Computed properties of LaGaOSe2 (Aem2)

This crystal was built from LaInOSe2 (Aem2; itself a constructed crystal) by replacing In by Ga.

We optimised the atoms and lattice with plane-wave PBEsol in our DFT code, keeping the symmetry. For comparison we relaxed it with the hybrid HSE06 (our DFT code) and the machine-learned potential SevenNet-0+D3(BJ).

Computing times, on virtual CPUs of a shared AMD EPYC server
Method | k-points | One run
PBEsol (our DFT code) | 2×6×6 | 42 s on 1 CPU
r2SCAN (VASP) | 2×6×6 | not given
PBE0 (our DFT code) | 2×5×5 | 1.8 min on 2 CPUs
HSE06 (our DFT code) | 2×5×5 | 1.8 min on 2 CPUs
SevenNet-0+D3(BJ) | n/a | under 1 s on 1 CPU
One run is the wall time to compute the 10-atom cell from scratch, at fixed geometry with those k-points, plus any analysis of its bands, orbitals and charges, which differs between methods. Semilocal runs correct the energies, forces and stresses of PBE0 (our DFT code) and HSE06 (our DFT code) for a coarse k-mesh, and a single run's time leaves them out.

A machine-learned potential finds that this structure, once disturbed, distorts and gains at least 25 meV per atom. The HSE06 k-mesh is coarse, which can put its gap about 0.05 eV off.

data_LaGaOSe2
_symmetry_space_group_name_H-M 'Aem2'
_symmetry_Int_Tables_number 39
_cell_length_a 12.527
_cell_length_b 5.717
_cell_length_c 5.852
_cell_angle_alpha 90
_cell_angle_beta 90
_cell_angle_gamma 90
loop_
_atom_site_label
_atom_site_fract_x
_atom_site_fract_y
_atom_site_fract_z
O1 0 0 0.2464
Se1 0.2176 0.25 0.9916
Se2 0.5865 0.25 0.0053
Ga1 0.3976 0.25 0.0895
La1 0.0966 0.25 0.4937

At 0 K, PBEsol finds it unstable, with imaginary vibration at the zone centre (down to 110i cm⁻¹).

Property | Method and value
Band gap (eV) | PBEsol gives 0.92, HSE06 gives 2.07
Formation energy (eV/atom) | PBEsol gives −1.826, HSE06 gives −1.946, SevenNet-0+D3(BJ) gives −1.887
Volume per atom (Å³) | PBEsol gives 20.95, HSE06 gives 21.67, SevenNet-0+D3(BJ) gives 21.07
Harmonic-mean electron mass (m_e) | PBEsol gives 1.344, HSE06 gives 1.197
Harmonic-mean hole mass (m_e) | PBEsol gives 0.46, HSE06 gives 0.53

In PBEsol the gap is nearly direct; the valence edge is mainly Se p; the conduction edge is mainly Se p and Ga s. PBE0 typically makes a semiconductor's gap 0.5 eV too wide. The hybrid PBE0 in our DFT code disagrees on the band gap, giving 2.77 eV. TM in the program VASP has no result, as its relaxation didn't settle in 14 steps.